Relaxed crystal structures

La2MoN4 (P21), relaxed in r2SCAN+rVV10:
{"group": "P2_1", "cell": {"a": 5.922, "b": 5.983, "c": 7.118, "beta": 110.06}, "sites": [["La", "2a", 0.1826, 0.27, 0.5196], ["La", "2a", 0.2901, 0.2025, 0.0627], ["Mo", "2a", 0.2522, 0.7285, 0.2947], ["N", "2a", 0.4662, 0.7633, 0.156], ["N", "2a", 0.4224, 0.6774, 0.56], ["N", "2a", 1.0509, 0.4827, 0.2111], ["N", "2a", 1.0403, -0.0352, 0.2586]]}

La2CrN4 (P21/m), relaxed in r2SCAN+rVV10:
{"group": "P2_1/m", "cell": {"a": 5.634, "b": 5.498, "c": 7.254, "beta": 108.91}, "sites": [["La", "2e", 0.2066, 0.25, 0.0266], ["La", "2e", 0.2886, 0.25, 0.5629], ["Cr", "2e", 0.7764, 0.25, 0.2125], ["N", "2e", 0.5609, 0.25, 0.3379], ["N", "2e", 0.628, 0.25, 0.9641], ["N", "4f", 0.0288, 0.5048, 0.7249]]}

LaYCrN4 (P21), relaxed in r2SCAN+rVV10:
{"group": "P2_1", "cell": {"a": 5.533, "b": 5.514, "c": 6.922, "beta": 108.47}, "sites": [["Y", "2a", 0.2072, 0.27, 0.5373], ["La", "2a", 0.2869, 0.2325, 0.0696], ["Cr", "2a", 0.2364, 0.7394, 0.3091], ["N", "2a", 0.438, 0.7496, 0.1609], ["N", "2a", 0.4103, 0.7069, 0.5573], ["N", "2a", 0.0298, 0.4987, 0.2432], ["N", "2a", 0.0354, 0.987, 0.2673]]}

LaZrPN4 (P21/m), relaxed in r2SCAN:
{"group": "P2_1/m", "cell": {"a": 5.257, "b": 5.447, "c": 6.744, "beta": 108.06}, "sites": [["La", "2e", 0.2058, 0.25, 0.4233], ["Zr", "2e", 0.2969, 0.25, 0.9611], ["P", "2e", 0.746, 0.25, 0.8246], ["N", "2e", 0.9339, 0.25, 0.6704], ["N", "2e", 0.9383, 0.25, 0.0645], ["N", "4f", 0.4637, 0.5161, 0.2148]]}

LaZrPN4 (P21/m), relaxed in r2SCAN+rVV10:
{"group": "P2_1/m", "cell": {"a": 5.234, "b": 5.415, "c": 6.74, "beta": 108.2}, "sites": [["La", "2e", 0.2055, 0.25, 0.4238], ["Zr", "2e", 0.2959, 0.25, 0.9608], ["P", "2e", 0.7434, 0.25, 0.8233], ["N", "2e", 0.9317, 0.25, 0.6692], ["N", "2e", 0.9356, 0.25, 0.0642], ["N", "4f", 0.4669, 0.5148, 0.2164]]}

LaThVN4 (P21), relaxed in r2SCAN+rVV10:
{"group": "P2_1", "cell": {"a": 5.761, "b": 5.72, "c": 7.041, "beta": 108.69}, "sites": [["Th", "2a", 0.2083, 0.27, 0.5369], ["La", "2a", 0.2909, 0.2148, 0.0687], ["V", "2a", 0.2373, 0.7333, 0.2978], ["N", "2a", 0.451, 0.7514, 0.157], ["N", "2a", 0.417, 0.6796, 0.552], ["N", "2a", 0.0338, 0.4917, 0.236], ["N", "2a", 0.0354, 0.9776, 0.2726]]}

LaZrPN4 (Cmcm), relaxed in r2SCAN+rVV10:
{"group": "Cmcm", "cell": {"a": 5.499, "b": 9.246, "c": 7.028}, "sites": [["Zr", "4a", 0, 0, 0], ["P", "4c", 0, 0.3331, 0.25], ["La", "4c", 0, 0.6789, 0.25], ["N", "8f", 0, 0.2207, 0.0719], ["N", "8g", 0.2425, 0.4418, 0.25]]}

LaYCrN4 (Cmcm), relaxed in r2SCAN:
{"group": "Cmcm", "cell": {"a": 5.786, "b": 9.603, "c": 7.333}, "sites": [["Y", "4a", 0, 0, 0], ["Cr", "4c", 0, 0.3434, 0.25], ["La", "4c", 0, 0.6756, 0.25], ["N", "8f", 0, 0.2375, 0.0652], ["N", "8g", 0.239, 0.4574, 0.25]]}

LaThPN4 (P21/m), relaxed in r2SCAN+rVV10:
{"group": "P2_1/m", "cell": {"a": 5.436, "b": 5.452, "c": 7.125, "beta": 107.4}, "sites": [["La", "2e", 0.2148, 0.25, 0.437], ["Th", "2e", 0.2799, 0.25, 0.9667], ["P", "2e", 0.7223, 0.25, 0.7919], ["N", "2e", 0.9309, 0.25, 0.6641], ["N", "2e", 0.8717, 0.25, 0.0346], ["N", "4f", 0.4676, 0.5116, 0.2563]]}

LaThPN4 (Pm), relaxed in r2SCAN+rVV10:
{"group": "Pm", "cell": {"a": 5.397, "b": 5.437, "c": 7.14, "beta": 107.79}, "sites": [["Th", "1a", 0.2799, 0, 0.9667], ["La", "1a", 0.1979, 0, 0.4293], ["P", "1a", 0.7172, 0, 0.7769], ["N", "1a", 0.9356, 0, 0.6573], ["N", "1a", 0.8607, 0, 0.0188], ["La", "1b", 0.7013, 0.5, 0.0207], ["Th", "1b", 0.7609, 0.5, 0.5463], ["P", "1b", 0.2656, 0.5, 0.205], ["N", "1b", 0.0577, 0.5, 0.3369], ["N", "1b", 0.1396, 0.5, 0.9613], ["N", "2c", 0.4616, 0.2621, 0.2644], ["N", "2c", 0.5291, 0.2393, 0.7168]]}

SrLaMnN4 (P21/m), relaxed in r2SCAN:
{"group": "P2_1/m", "cell": {"a": 5.777, "b": 5.436, "c": 7.275, "beta": 106.3}, "sites": [["Sr", "2e", 0.22, 0.25, 0.4407], ["La", "2e", 0.2681, 0.25, 0.9585], ["Mn", "2e", 0.7169, 0.25, 0.7927], ["N", "2e", 0.9187, 0.25, 0.664], ["N", "2e", 0.8701, 0.25, 0.0276], ["N", "4f", 0.4628, 0.5047, 0.2502]]}

LaThPN4 (P-3m1), relaxed in r2SCAN:
{"group": "P-3m1", "cell": {"a": 5.625, "c": 7.351}, "sites": [["La", "2d", "1/3", "2/3", 0.1908], ["Th", "1a", 0, 0, 0], ["Th", "1b", 0, 0, 0.5], ["P", "2d", "1/3", "2/3", 0.7002], ["N", "2d", "1/3", "2/3", 0.4805], ["N", "6i", 0.1756, 0.8244, 0.7792]]}

NaLaOsN4 (P21), relaxed in r2SCAN:
{"group": "P2_1", "cell": {"a": 6.432, "b": 5.805, "c": 7.245, "beta": 85.32}, "sites": [["La", "2a", 0.1938, 0.27, 0.5966], ["Na", "2a", 0.4097, 0.2294, 0.1463], ["Os", "2a", 0.3124, 0.7441, 0.3418], ["N", "2a", 0.5327, 0.7598, 0.1768], ["N", "2a", 0.4134, 0.7083, 0.5594], ["N", "2a", 0.1429, 0.5085, 0.3106], ["N", "2a", 0.1456, 0.9906, 0.3404]]}

LaThAsN4 (P21), relaxed in r2SCAN+rVV10:
{"group": "P2_1", "cell": {"a": 5.672, "b": 5.736, "c": 7.042, "beta": 108.24}, "sites": [["Th", "2a", 0.2121, 0.27, 0.5376], ["La", "2a", 0.291, 0.2177, 0.0698], ["As", "2a", 0.2387, 0.7375, 0.2992], ["N", "2a", 0.4474, 0.755, 0.1519], ["N", "2a", 0.4179, 0.6957, 0.5615], ["N", "2a", 0.028, 0.497, 0.2382], ["N", "2a", 0.0365, 0.9833, 0.2684]]}

SrLaTcN4 (P21), relaxed in r2SCAN+rVV10:
{"group": "P2_1", "cell": {"a": 6.015, "b": 5.849, "c": 7.143, "beta": 107.75}, "sites": [["La", "2a", 0.2136, 0.27, 0.5431], ["Sr", "2a", 0.291, 0.2189, 0.0704], ["Tc", "2a", 0.2368, 0.7362, 0.2987], ["N", "2a", 0.4374, 0.7556, 0.1565], ["N", "2a", 0.4111, 0.6922, 0.5489], ["N", "2a", 0.0427, 0.4954, 0.2399], ["N", "2a", 0.0504, 0.9828, 0.2761]]}

SrLaTcN4 (P21/c), relaxed in r2SCAN+rVV10:
{"group": "P2_1/n", "cell": {"a": 5.868, "b": 7.428, "c": 10.088, "beta": 93.84}, "sites": [["Sr", "4e", 0.2653, 0.3452, 0.5715], ["La", "4e", 0.2785, 1.0027, 0.3063], ["Tc", "4e", 0.2394, 0.7758, 0.5833], ["N", "4e", 0.291, 0.0102, 0.5698], ["N", "4e", -0.0007, 0.7313, 0.6815], ["N", "4e", 0.4973, 0.6725, 0.6521], ["N", "4e", 0.1849, 0.6871, 0.4174]]}

SrLaTcN4 (Pnma), relaxed in r2SCAN+rVV10:
{"group": "Pnma", "cell": {"a": 7.443, "b": 5.777, "c": 10.169}, "sites": [["Sr", "4c", 0.3469, 0.25, 0.5707], ["La", "4c", 0.0037, 0.25, 0.3075], ["Tc", "4c", 0.7768, 0.25, 0.583], ["N", "4c", 0.0148, 0.25, 0.5713], ["N", "4c", 0.6848, 0.25, 0.4179], ["N", "8d", 0.7008, -0.0048, 0.6663]]}
